Relaxed crystal structures

Ca3Fe2Si4O14 (C2/c), relaxed in r2SCAN+U:
{"group": "C2/c", "cell": {"a": 16.957, "b": 7.666, "c": 10.036, "beta": 123.7}, "sites": [["Ca", "4e", 0, 0.3437, 0.25], ["Ca", "8f", 0.1995, 0.0337, 0.4615], ["Fe", "4a", 0, 0, 0], ["Fe", "4e", 0, 0.7933, 0.25], ["Si", "8f", 0.1266, 0.3414, 0.6466], ["Si", "8f", 0.1758, 0.2906, 0.153], ["O", "8f", 0.0528, 0.4071, 0.6876], ["O", "8f", 0.0705, 0.0337, 0.723], ["O", "8f", 0.0862, 0.2051, 0.4993], ["O", "8f", 0.0989, 0.1693, 0.0062], ["O", "8f", 0.1667, 0.4938, 0.0905], ["O", "8f", 0.1814, 0.2885, 0.317], ["O", "8f", 0.2228, 0.2763, 0.819]]}

Fe6In7GaO21 (P63/m), relaxed in r2SCAN+U:
{"group": "P6_3/m", "cell": {"a": 8.833, "c": 12.199}, "sites": [["In", "2b", 0, 0, 0], ["In", "12i", 0.286, 0.8573, 0.0011], ["Ga", "2c", "1/3", "2/3", 0.25], ["Fe", "6h", 0.1905, 0.2389, 0.25], ["Fe", "6h", 0.4767, 0.0948, 0.25], ["O", "2a", 0, 0, 0.25], ["O", "6h", 0.287, 0.8556, 0.25], ["O", "6h", 0.713, 0.1417, 0.25], ["O", "4f", "1/3", "2/3", 0.0883], ["O", "12i", 0.1906, 0.238, 0.0856], ["O", "12i", 0.4769, 0.0967, 0.0853]]}

Fe6In7AlO21 (P63/m), relaxed in r2SCAN+U:
{"group": "P6_3/m", "cell": {"a": 8.804, "c": 12.178}, "sites": [["In", "2b", 0, 0, 0], ["In", "12i", 0.2861, 0.8565, 0.002], ["Al", "2c", "1/3", "2/3", 0.25], ["Fe", "6h", 0.1905, 0.2408, 0.25], ["Fe", "6h", 0.4763, 0.0927, 0.25], ["O", "2a", 0, 0, 0.25], ["O", "6h", 0.2891, 0.8494, 0.25], ["O", "6h", 0.714, 0.1423, 0.25], ["O", "4f", "1/3", "2/3", 0.0919], ["O", "12i", 0.1906, 0.2385, 0.0858], ["O", "12i", 0.4771, 0.0968, 0.0853]]}

Bi2Fe4O9 (Pbam), relaxed in r2SCAN+U:
{"group": "Pbam", "cell": {"a": 8.036, "b": 8.462, "c": 6.036}, "sites": [["Bi", "4g", 0.1796, 0.1755, 0], ["Fe", "4f", 0.5, 0, 0.2592], ["Fe", "4h", 0.3526, 0.3362, 0.5], ["O", "2b", 0, 0, 0.5], ["O", "8i", 0.3696, 0.2062, 0.2415], ["O", "4h", 0.134, 0.4069, 0.5], ["O", "4g", 0.1503, 0.4308, 0]]}

FeInO3 (P63/mmc), relaxed in r2SCANh:
{"group": "P6_3/mmc", "cell": {"a": 3.326, "c": 12.179}, "sites": [["In", "2a", 0, 0, 0], ["Fe", "2c", "1/3", "2/3", 0.25], ["O", "2b", 0, 0, 0.25], ["O", "4f", "1/3", "2/3", 0.0858]]}

Fe6In7GaO21 (P21/m), relaxed in r2SCAN+U:
{"group": "P2_1/m", "cell": {"a": 8.832, "b": 12.199, "c": 8.833, "beta": 119.99}, "sites": [["In", "2a", 0, 0, 0], ["In", "4f", 0.286, 0, 0.8574], ["In", "4f", 0.1429, -0.0001, 0.4287], ["In", "4f", 0.5711, -0.0011, 0.7144], ["Ga", "2e", 0.4767, 0.25, 0.0951], ["Fe", "2e", 0.1921, 0.25, 0.2385], ["Fe", "2e", 0.7613, 0.25, 0.9527], ["Fe", "2e", 0.0493, 0.25, 0.8112], ["Fe", "2e", 0.3348, 0.25, 0.6683], ["Fe", "2e", 0.9052, 0.25, 0.3806], ["Fe", "2e", 0.6203, 0.25, 0.5233], ["O", "2e", 0.0006, 0.25, -0.0012], ["O", "2e", 0.2885, 0.25, 0.8605], ["O", "2e", 0.1413, 0.25, 0.4283], ["O", "2e", 0.5693, 0.25, 0.7142], ["O", "2e", 0.7119, 0.25, 0.142], ["O", "2e", 0.8556, 0.25, 0.5713], ["O", "2e", 0.4298, 0.25, 0.2832], ["O", "4f", 0.4765, 0.0877, 0.0947], ["O", "4f", 0.1904, 0.0859, 0.2382], ["O", "4f", 0.7615, 0.0854, 0.9519], ["O", "4f", 0.0476, 0.0855, 0.8093], ["O", "4f", 0.3336, 0.0852, 0.667], ["O", "4f", 0.9048, 0.0857, 0.3809], ["O", "4f", 0.619, 0.0857, 0.5245]]}

Fe6In7GaO21 (Pm), relaxed in r2SCAN+U:
{"group": "Pm", "cell": {"a": 8.836, "b": 12.198, "c": 8.832, "beta": 120}, "sites": [["In", "2c", 0, 0.2503, 0], ["In", "2c", 0.2858, 0.2479, 0.8572], ["In", "2c", 0.1429, 0.2492, 0.4288], ["In", "2c", 0.5709, 0.2492, 0.714], ["In", "2c", 0.7141, 0.2492, 0.1426], ["In", "2c", 0.8571, 0.2503, 0.5712], ["In", "2c", 0.4283, 0.2491, 0.2853], ["Ga", "1a", 0.4762, 0, 0.0943], ["Ga", "1a", 0.3334, 0, 0.6681], ["Fe", "1a", 0.1911, 0, 0.2394], ["Fe", "1a", 0.7596, 0, 0.9519], ["Fe", "1a", 0.0477, 0, 0.8108], ["Fe", "1a", 0.9048, 0, 0.3818], ["Fe", "1a", 0.6177, 0, 0.5228], ["Fe", "1b", 0.5235, 0.5, 0.9042], ["Fe", "1b", 0.6665, 0.5, 0.3325], ["Fe", "1b", 0.8101, 0.5, 0.7612], ["Fe", "1b", 0.2392, 0.5, 0.0473], ["Fe", "1b", 0.9522, 0.5, 0.1894], ["Fe", "1b", 0.0961, 0.5, 0.6182], ["Fe", "1b", 0.3815, 0.5, 0.4764], ["O", "1a", 0.0001, 0, -0.0012], ["O", "1a", 0.289, 0, 0.8583], ["O", "1a", 0.1452, 0, 0.432], ["O", "1a", 0.5683, 0, 0.7131], ["O", "1a", 0.712, 0, 0.1424], ["O", "1a", 0.8571, 0, 0.5697], ["O", "1a", 0.4286, 0, 0.2832], ["O", "1b", -0.0001, 0.5, 0.0013], ["O", "1b", 0.2862, 0.5, 0.859], ["O", "1b", 0.1427, 0.5, 0.4306], ["O", "1b", 0.5693, 0.5, 0.7118], ["O", "1b", 0.716, 0.5, 0.1422], ["O", "1b", 0.8564, 0.5, 0.5722], ["O", "1b", 0.4274, 0.5, 0.2836], ["O", "2c", 0.4766, 0.1617, 0.0957], ["O", "2c", 0.3333, 0.1618, 0.6666], ["O", "2c", 0.19, 0.164, 0.2379], ["O", "2c", 0.7621, 0.1641, 0.9522], ["O", "2c", 0.0466, 0.1642, 0.809], ["O", "2c", 0.9046, 0.1644, 0.3808], ["O", "2c", 0.6193, 0.1643, 0.5238], ["O", "2c", 0.523, 0.3349, 0.9044], ["O", "2c", 0.6659, 0.3355, 0.3322], ["O", "2c", 0.8089, 0.3357, 0.7618], ["O", "2c", 0.2387, 0.3349, 0.0473], ["O", "2c", 0.9525, 0.3353, 0.1908], ["O", "2c", 0.0961, 0.3352, 0.6198], ["O", "2c", 0.3805, 0.3351, 0.476]]}
